Relaxed crystal structures

MoMn3As3 (P4/nmm), relaxed in r2SCAN+rVV10:
{"group": "P4/nmm", "origin": 2, "cell": {"a": 5.159, "c": 8.482}, "sites": [["Mo", "2c", 0.25, 0.25, 0.2626], ["Mn", "2a", 0.75, 0.25, 0], ["Mn", "4e", 0, 0, 0.5], ["As", "2c", 0.25, 0.25, 0.9655], ["As", "4f", 0.75, 0.25, 0.3015]]}

MoMn3As3 (C2/m), relaxed in r2SCAN+rVV10:
{"group": "C2/m", "cell": {"a": 13.324, "b": 3.563, "c": 9.708, "beta": 101.77}, "sites": [["Mn", "2a", 0, 0, 0], ["Mo", "4i", 0.1488, 0.5, 0.9497], ["Mn", "4i", 0.0677, 0.5, 0.2103], ["Mn", "4i", 0.2835, 0.5, 0.3555], ["Mn", "2c", 0, 0, 0.5], ["As", "4i", 0.1911, 0, 0.154], ["As", "4i", 0.9333, 0, 0.2291], ["As", "4i", 0.1281, 0.5, 0.4705]]}

MoMn3As3 (P2/m), relaxed in r2SCAN+rVV10:
{"group": "P2/m", "cell": {"a": 13.284, "b": 3.738, "c": 9.531, "beta": 102.6}, "sites": [["Mn", "1a", 0, 0, 0], ["Mn", "1e", 0.5, 0.5, 0], ["Mo", "2n", 0.1402, 0.5, 0.9516], ["Mn", "2m", 0.6586, 0, 0.953], ["Mo", "2n", 0.0638, 0.5, 0.2012], ["Mn", "2m", 0.5641, 0, 0.2213], ["Mn", "2n", 0.2788, 0.5, 0.3437], ["Mn", "2m", 0.7798, 0, 0.3461], ["Mn", "1c", 0, 0, 0.5], ["Mn", "1h", 0.5, 0.5, 0.5], ["As", "2m", 0.1862, 0, 0.1556], ["As", "2n", 0.6906, 0.5, 0.1531], ["As", "2m", 0.9329, 0, 0.2268], ["As", "2n", 0.4313, 0.5, 0.2241], ["As", "2n", 0.1313, 0.5, 0.4793], ["As", "2m", 0.6346, 0, 0.4844]]}

MoMn3As3 (C2/m), relaxed in r2SCAN+rVV10:
{"group": "C2/m", "cell": {"a": 13.365, "b": 3.614, "c": 9.662, "beta": 102.24}, "sites": [["Mn", "2a", 0, 0, 0], ["Mn", "4i", 0.1416, 0.5, 0.9514], ["Mo", "4i", 0.0704, 0.5, 0.2066], ["Mn", "4i", 0.281, 0.5, 0.3488], ["Mn", "2c", 0, 0, 0.5], ["As", "4i", 0.1967, 0, 0.152], ["As", "4i", 0.9339, 0, 0.229], ["As", "4i", 0.1345, 0.5, 0.4774]]}

MoMn3As3 (Cmcm), relaxed in r2SCAN+rVV10:
{"group": "Cmcm", "cell": {"a": 3.571, "b": 13.677, "c": 18.366}, "sites": [["Mn", "4a", 0, 0, 0], ["Mn", "8f", 0, 0.6523, 0.9724], ["Mo", "8f", 0, 0.542, 0.1097], ["Mn", "8f", 0, 0.7328, 0.1685], ["Mn", "4c", 0, 0.953, 0.25], ["As", "8f", 0, 0.1718, 0.0759], ["As", "8f", 0, 0.9059, 0.1174], ["As", "4c", 0, 0.5816, 0.25], ["As", "4c", 0, 0.3065, 0.25]]}

MoMn2As2 (C2/m), relaxed in r2SCAN+rVV10:
{"group": "C2/m", "cell": {"a": 13.409, "b": 3.544, "c": 9.102, "beta": 133.18}, "sites": [["Mn", "2a", 0, 0, 0], ["Mn", "4i", 0.818, 0.5, 0.943], ["Mo", "4i", 0.1075, 0.5, 0.3073], ["Mn", "2d", 0, 0.5, 0.5], ["As", "4i", 0.935, 0, 0.2308], ["As", "4i", 0.2526, 0, 0.3159]]}

MoMn3As3 (C2/m), relaxed in r2SCAN+rVV10:
{"group": "C2/m", "cell": {"a": 13.345, "b": 3.608, "c": 47.163, "beta": 93.91}, "sites": [["Mn", "2a", 0, 0, 0], ["Mn", "4i", 0.1534, 0.5, 0.0082], ["Mn", "4i", 0.7813, 0.5, 0.0699], ["Mn", "4i", 0.5623, 0, 0.1399], ["Mn", "4i", 0.7159, 0.5, 0.148], ["Mn", "4i", 0.4089, 0.5, 0.1317], ["Mn", "4i", 0.3436, 0.5, 0.2099], ["Mn", "4i", 0.1261, 0, 0.2797], ["Mn", "4i", 0.2772, 0.5, 0.2885], ["Mn", "4i", 0.9721, 0.5, 0.271], ["Mn", "4i", 0.9125, 0.5, 0.3498], ["Mn", "4i", 0.7216, 0.5, 0.3783], ["Mn", "4i", 0.5433, 0.5, 0.4106], ["Mn", "4i", 0.3613, 0.5, 0.4398], ["Mn", "4i", 0.1812, 0.5, 0.47], ["Mn", "2d", 0, 0.5, 0.5], ["Mo", "4i", 0.9713, 0.5, 0.043], ["Mo", "4i", 0.5336, 0.5, 0.1827], ["Mo", "4i", 0.5911, 0.5, 0.0968], ["Mo", "4i", 0.0976, 0.5, 0.3217], ["Mo", "4i", 0.1538, 0.5, 0.2366], ["As", "4i", 0.8335, 0, 0.0317], ["As", "4i", 0.1107, 0, 0.0442], ["As", "4i", 0.3959, 0, 0.1716], ["As", "4i", 0.7289, 0, 0.1081], ["As", "4i", 0.6734, 0, 0.184], ["As", "4i", 0.4518, 0, 0.0956], ["As", "4i", 0.9593, 0, 0.3109], ["As", "4i", 0.2916, 0, 0.2483], ["As", "4i", 0.2389, 0, 0.3251], ["As", "4i", 0.0147, 0, 0.2354], ["As", "4i", 0.8628, 0, 0.3852], ["As", "4i", 0.5849, 0, 0.3757], ["As", "4i", 0.4995, 0, 0.4456], ["As", "4i", 0.2246, 0, 0.4341], ["As", "4i", 0.1376, 0, 0.5057]]}

MoMn3As3 (Cm), relaxed in r2SCAN+rVV10:
{"group": "Cm", "cell": {"a": 13.463, "b": 3.651, "c": 9.673, "beta": 102.31}, "sites": [["Mo", "2a", 0, 0, 0], ["Mo", "2a", 0.0671, 0.5, 0.2068], ["Mn", "2a", 0.9305, 0.5, 0.7736], ["Mn", "2a", 0.1466, 0.5, 0.9488], ["Mn", "2a", 0.8557, 0.5, 0.0478], ["Mn", "2a", 0.2752, 0.5, 0.3457], ["Mn", "2a", 0.7194, 0.5, 0.6569], ["Mn", "2a", -0.0028, 0, 0.501], ["As", "2a", 0.1941, 0, 0.1506], ["As", "2a", 0.8099, 0, 0.8511], ["As", "2a", 0.9312, 0, 0.2324], ["As", "2a", 0.0669, 0, 0.7721], ["As", "2a", 0.1315, 0.5, 0.4804], ["As", "2a", 0.8612, 0.5, 0.5161]]}

MoMn7As6 (C2/m), relaxed in r2SCAN+rVV10:
{"group": "C2/m", "cell": {"a": 13.522, "b": 3.571, "c": 9.711, "beta": 101.46}, "sites": [["Mo", "2a", 0, 0, 0], ["Mn", "4i", 0.1512, 0.5, 0.945], ["Mn", "4i", 0.0659, 0.5, 0.223], ["Mn", "4i", 0.2798, 0.5, 0.344], ["Mn", "2c", 0, 0, 0.5], ["As", "4i", 0.184, 0, 0.1488], ["As", "4i", 0.9338, 0, 0.2285], ["As", "4i", 0.1346, 0.5, 0.4817]]}

MoMn7As6 (Cm), relaxed in r2SCAN+rVV10:
{"group": "Cm", "cell": {"a": 13.492, "b": 3.651, "c": 9.57, "beta": 101.47}, "sites": [["Mn", "2a", 0, 0, 0], ["Mo", "2a", 0.0619, 0.5, 0.21], ["Mn", "2a", 0.9275, 0.5, 0.7729], ["Mn", "2a", 0.1512, 0.5, 0.9471], ["Mn", "2a", 0.8422, 0.5, 0.0425], ["Mn", "2a", 0.2746, 0.5, 0.3449], ["Mn", "2a", 0.7132, 0.5, 0.6546], ["Mn", "2a", -0.0058, 0, 0.4938], ["As", "2a", 0.1863, 0, 0.1553], ["As", "2a", 0.8088, 0, 0.8414], ["As", "2a", 0.9259, 0, 0.2242], ["As", "2a", 0.0601, 0, 0.7726], ["As", "2a", 0.1293, 0.5, 0.4781], ["As", "2a", 0.8569, 0.5, 0.5119]]}

MoMn3As3 (C2/m), relaxed in r2SCAN+rVV10:
{"group": "C2/m", "cell": {"a": 13.404, "b": 3.66, "c": 19.357, "beta": 102.35}, "sites": [["Mo", "4i", 0.2823, 0, 0.1756], ["Mo", "4i", 0.216, 0.5, 0.0716], ["Mn", "2b", 0, 0.5, 0], ["Mn", "4i", 0.4291, 0.5, 0.1524], ["Mn", "4i", 0.1362, 0.5, 0.199], ["Mn", "4i", 0.352, 0.5, 0.288], ["Mn", "4i", 0.5657, 0.5, 0.3469], ["Mn", "4i", 0.7885, 0.5, 0.4246], ["Mn", "2d", 0, 0.5, 0.5], ["As", "4i", 0.4733, 0, 0.2511], ["As", "4i", 0.0881, 0, 0.0975], ["As", "4i", 0.2171, 0, 0.29], ["As", "4i", 0.3538, 0, 0.0618], ["As", "4i", 0.6546, 0, 0.438], ["As", "4i", 0.9232, 0, 0.4166]]}

MoMn3As3 (C2/m), relaxed in r2SCAN+rVV10:
{"group": "C2/m", "cell": {"a": 13.408, "b": 3.608, "c": 38.977, "beta": 102.04}, "sites": [["Mo", "2a", 0, 0, 0], ["Mo", "4i", 0.1468, 0.5, 0.9869], ["Mo", "4i", 0.0705, 0.5, 0.0531], ["Mo", "4i", 0.0007, 0, 0.2513], ["Mo", "2c", 0, 0, 0.5], ["Mn", "4i", 0.1471, 0.5, 0.2382], ["Mn", "4i", 0.8523, 0.5, 0.2638], ["Mn", "4i", 0.8537, 0.5, 0.5134], ["Mn", "4i", 0.0684, 0.5, 0.3063], ["Mn", "4i", 0.9324, 0.5, 0.1974], ["Mn", "4i", 0.9307, 0.5, 0.4457], ["Mn", "4i", 0.2817, 0.5, 0.0906], ["Mn", "4i", 0.2798, 0.5, 0.3372], ["Mn", "4i", 0.72, 0.5, 0.1651], ["Mn", "4i", 0.7207, 0.5, 0.4148], ["Mn", "4i", 0.0032, 0, 0.1263], ["Mn", "4i", 0.0039, 0, 0.375], ["As", "4i", 0.1944, 0, 0.0396], ["As", "4i", 0.1899, 0, 0.2883], ["As", "4i", 0.8103, 0, 0.2141], ["As", "4i", 0.8103, 0, 0.4634], ["As", "4i", 0.9307, 0, 0.0586], ["As", "4i", 0.9331, 0, 0.3079], ["As", "4i", 0.0643, 0, 0.1937], ["As", "4i", 0.0626, 0, 0.4422], ["As", "4i", 0.1338, 0.5, 0.1206], ["As", "4i", 0.1364, 0.5, 0.3705], ["As", "4i", 0.8688, 0.5, 0.1325], ["As", "4i", 0.8671, 0.5, 0.3809]]}

MoMn3As3 (P-1), relaxed in r2SCAN+rVV10:
{"group": "P-1", "cell": {"a": 6.97, "b": 7.368, "c": 9.642, "alpha": 90.14, "beta": 102.22, "gamma": 74.61}, "sites": [["Mo", "2i", 0.0004, 0.2595, -0.0005], ["Mo", "2i", 0.1319, 0.9669, 0.2003], ["Mn", "2i", 0.1363, 0.4665, 0.2288], ["Mn", "2i", 0.2863, 0.9283, 0.9521], ["Mn", "2i", 0.2919, 0.4262, 0.9487], ["Mn", "2i", 0.5517, 0.8664, 0.3434], ["Mn", "2i", 0.5587, 0.3563, 0.3451], ["Mn", "2i", 0.0013, 0.2537, 0.5002], ["As", "2i", 0.3842, 0.1542, 0.149], ["As", "2i", 0.3828, 0.6522, 0.1508], ["As", "2i", 0.8647, 0.279, 0.2298], ["As", "2i", 0.8637, 0.7883, 0.2306], ["As", "2i", 0.2632, 0.9339, 0.4766], ["As", "2i", 0.2751, 0.4306, 0.4859]]}

MoMn3As3 (C2/m), relaxed in r2SCAN+rVV10:
{"group": "C2/m", "cell": {"a": 13.567, "b": 3.544, "c": 9.616, "beta": 101.1}, "sites": [["Mo", "2a", 0, 0, 0], ["Mn", "4i", 0.151, 0.5, 0.9465], ["Mn", "4i", 0.0685, 0.5, 0.2269], ["Mn", "4i", 0.2812, 0.5, 0.3381], ["Mo", "2c", 0, 0, 0.5], ["As", "4i", 0.186, 0, 0.1497], ["As", "4i", 0.9343, 0, 0.2314], ["As", "4i", 0.1381, 0.5, 0.4832]]}

MoMn3As3 (P-1), relaxed in r2SCAN+rVV10:
{"group": "P-1", "cell": {"a": 8.675, "b": 14.785, "c": 9.675, "alpha": 89.62, "beta": 99.13, "gamma": 50.41}, "sites": [["Mo", "2i", 0, 0.131, -0.0005], ["Mo", "2i", 0.0012, 0.3739, 0.0025], ["Mo", "2i", 0.1263, 0.9526, 0.1952], ["Mo", "2i", 0.2695, 0.8998, 0.9497], ["Mn", "2i", 0.1345, 0.2019, 0.2238], ["Mn", "2i", 0.1292, 0.4515, 0.2205], ["Mn", "2i", 0.1313, 0.6972, 0.2232], ["Mn", "2i", 0.3076, 0.137, 0.9518], ["Mn", "2i", 0.3018, 0.3877, 0.9534], ["Mn", "2i", 0.3069, 0.6316, 0.9496], ["Mn", "2i", 0.5554, 0.79, 0.3469], ["Mn", "2i", 0.5646, 0.0462, 0.3513], ["Mn", "2i", 0.5553, 0.2869, 0.3469], ["Mn", "2i", 0.5643, 0.5385, 0.347], ["Mn", "2i", 0.0044, 0.1277, 0.4957], ["Mn", "2i", -0.0042, 0.3715, 0.5085], ["As", "2i", 0.3765, 0.9863, 0.1541], ["As", "2i", 0.3824, 0.2315, 0.1524], ["As", "2i", 0.3746, 0.4842, 0.156], ["As", "2i", 0.3771, 0.7316, 0.1526], ["As", "2i", 0.8634, 0.1766, 0.2291], ["As", "2i", 0.8751, 0.4225, 0.2338], ["As", "2i", 0.8602, 0.6759, 0.2249], ["As", "2i", 0.869, 0.9222, 0.2319], ["As", "2i", 0.2472, 0.9055, 0.4731], ["As", "2i", 0.2746, 0.1474, 0.4859], ["As", "2i", 0.2592, 0.4028, 0.4806], ["As", "2i", 0.2764, 0.6491, 0.4837]]}

MoMn2As2 (Cm), relaxed in r2SCAN+rVV10:
{"group": "Cm", "cell": {"a": 13.45, "b": 3.613, "c": 9.082, "beta": 132.64}, "sites": [["Mo", "2a", 0, 0, 0], ["Mo", "2a", 0.0995, 0.5, 0.2968], ["Mn", "2a", 0.8922, 0.5, 0.6857], ["Mn", "2a", 0.8124, 0.5, 0.9293], ["Mn", "2a", 0.1837, 0.5, 0.0662], ["Mn", "2a", 0.0087, 0.5, 0.5107], ["As", "2a", 0.9286, 0, 0.2182], ["As", "2a", 0.0692, 0, 0.784], ["As", "2a", 0.2544, 0, 0.3233], ["As", "2a", 0.7517, 0, 0.6783]]}

MoMn3As3 (C2/m), relaxed in r2SCAN+rVV10:
{"group": "C2/m", "cell": {"a": 13.27, "b": 3.514, "c": 20.828, "beta": 107.35}, "sites": [["Mo", "4i", 0.0666, 0, 0.2256], ["Mo", "4i", 0.4157, 0, 0.8987], ["Mn", "2a", 0, 0, 0], ["Mn", "2c", 0, 0, 0.5], ["Mn", "4i", 0.0045, 0, 0.351], ["Mn", "4i", 0.2553, 0, 0.4433], ["Mn", "4i", 0.2959, 0, 0.2992], ["Mn", "4i", 0.3485, 0, 0.668], ["Mn", "4i", 0.3559, 0, 0.0254], ["As", "4i", 0.0583, 0, 0.8905], ["As", "4i", 0.1541, 0, 0.609], ["As", "4i", 0.2008, 0, 0.069], ["As", "4i", 0.2906, 0, 0.7832], ["As", "4i", 0.3951, 0, 0.5568], ["As", "4i", 0.4507, 0, 0.2568]]}

MoMn3As3 (C2/m), relaxed in r2SCAN+rVV10:
{"group": "C2/m", "cell": {"a": 13.235, "b": 3.554, "c": 20.804, "beta": 108.04}, "sites": [["Mn", "4i", 0.0616, 0, 0.225], ["Mo", "4i", 0.414, 0, 0.9006], ["Mn", "2a", 0, 0, 0], ["Mn", "2c", 0, 0, 0.5], ["Mn", "4i", 0.0043, 0, 0.3533], ["Mn", "4i", 0.243, 0, 0.4389], ["Mn", "4i", 0.2953, 0, 0.3012], ["Mo", "4i", 0.3526, 0, 0.6687], ["Mn", "4i", 0.3572, 0, 0.0245], ["As", "4i", 0.0551, 0, 0.8918], ["As", "4i", 0.1529, 0, 0.6087], ["As", "4i", 0.2028, 0, 0.0696], ["As", "4i", 0.2996, 0, 0.7794], ["As", "4i", 0.395, 0, 0.5521], ["As", "4i", 0.4488, 0, 0.2561]]}
